Relaxed structures: F-43m YPtSb(100) on Fm-3m KCl(100)

2 cells of YPtSb(100) on 2 of KCl(100), with [001] along [001]; the film is strained by −5.0% and −5.0% in the plane and +5.3% along its normal. The learned potential PET-MAD placed the film on the substrate, for up to three pairs of terminations. DFT then relaxed up to 6 Å on each side of the interface, with the rest of the substrate held and the rest of the film rigid, and the same atoms of each slab alone.

The interface (12 Cl, 12 K, 14 Pt, 14 Sb and 14 Y atoms), relaxed in r2SCAN+rVV10:
66
Lattice="4.4126 4.4126 0 -4.4126 4.4126 0 0 0 56" pbc="T T F"
Cl -0.002 0.002 7.451
K -2.207 2.208 7.477
K 2.205 2.208 7.477
Cl -0.002 4.414 7.451
Cl -2.204 2.209 10.569
Cl 2.209 2.209 10.569
K -4.405 4.418 10.569
K 0.007 4.418 10.569
Cl 0 0 13.693
K -2.206 2.206 13.693
K 2.206 2.206 13.693
Cl 0 4.413 13.693
K 0 0 16.813
Cl -2.206 2.206 16.813
Cl 2.206 2.206 16.813
K 0 4.413 16.813
Cl -0.029 4.41 19.91
Cl 4.404 4.411 19.911
K 2.187 6.604 19.944
K 2.187 2.217 19.951
K -4.345 4.397 22.977
K -0.134 4.397 22.976
Cl 2.173 6.595 23.136
Cl 2.173 2.201 23.162
Pt 2.17 4.422 25.188
Y -2.243 2.348 26.461
Y -2.243 6.484 26.451
Sb -0.065 4.415 26.564
Sb 4.405 4.415 26.564
Pt -0.035 2.208 28.24
Pt -0.038 6.621 28.24
Sb 2.169 2.199 29.934
Sb 2.169 6.63 29.934
Y -0.027 4.415 29.95
Y 4.366 4.415 29.95
Pt -2.244 4.414 31.654
Pt 2.169 4.414 31.654
Y 2.169 2.207 33.382
Sb -0.038 4.414 33.381
Sb 4.375 4.414 33.381
Y 2.169 6.62 33.382
Pt -0.037 2.208 35.112
Pt -0.037 6.62 35.112
Sb 2.169 2.207 36.838
Y -0.037 4.414 36.84
Y 4.375 4.414 36.84
Sb 2.169 6.62 36.838
Pt -2.244 4.414 38.57
Pt 2.169 4.414 38.57
Y 2.169 2.207 40.297
Sb -0.038 4.414 40.296
Sb 4.375 4.414 40.296
Y 2.169 6.62 40.297
Pt -0.037 2.208 42.027
Pt -0.037 6.62 42.027
Sb 2.175 2.208 43.734
Y -0.031 4.414 43.737
Y 4.382 4.415 43.739
Sb 2.173 6.621 43.733
Pt -2.238 4.415 45.467
Pt 2.174 4.418 45.466
Sb -0.03 4.461 47.197
Y -2.152 6.622 47.196
Y 2.095 6.622 47.204
Sb -0.031 8.779 47.193
Pt -0.026 2.208 48.567

The strained slab of F-43m YPtSb(100) alone (14 Pt, 14 Sb and 14 Y atoms), relaxed in r2SCAN+rVV10:
42
Lattice="4.4126 4.4126 0 -4.4126 4.4126 0 0 0 38.4" pbc="T T F"
Pt 2.163 4.413 7.505
Sb -4.401 4.413 8.845
Sb -0.097 4.413 8.846
Y -2.249 2.309 8.865
Y -2.249 6.516 8.864
Pt -0.043 2.207 10.606
Pt -0.044 6.619 10.606
Sb 2.164 2.197 12.299
Y -0.033 4.412 12.3
Y 4.36 4.413 12.299
Sb 2.164 6.628 12.298
Pt -2.249 4.412 14.014
Pt 2.164 4.412 14.014
Y 2.164 2.205 15.742
Sb -0.043 4.411 15.74
Sb 4.37 4.411 15.74
Y 2.164 6.618 15.742
Pt -0.043 2.206 17.471
Pt -0.043 6.618 17.471
Sb 2.163 2.205 19.198
Y -0.043 4.411 19.199
Y 4.37 4.411 19.199
Sb 2.163 6.618 19.198
Pt -2.249 4.412 20.929
Pt 2.164 4.412 20.929
Y 2.164 2.205 22.657
Sb -0.043 4.411 22.655
Sb 4.37 4.411 22.655
Y 2.164 6.618 22.657
Pt -0.043 2.206 24.387
Pt -0.043 6.618 24.387
Sb 2.169 2.206 26.093
Y -0.036 4.412 26.097
Y 4.376 4.413 26.098
Sb 2.168 6.619 26.092
Pt -2.243 4.413 27.826
Pt 2.169 4.416 27.826
Sb -0.035 4.459 29.556
Y -2.158 6.619 29.556
Y 2.089 6.62 29.563
Sb -0.036 8.777 29.553
Pt -0.031 2.205 30.926
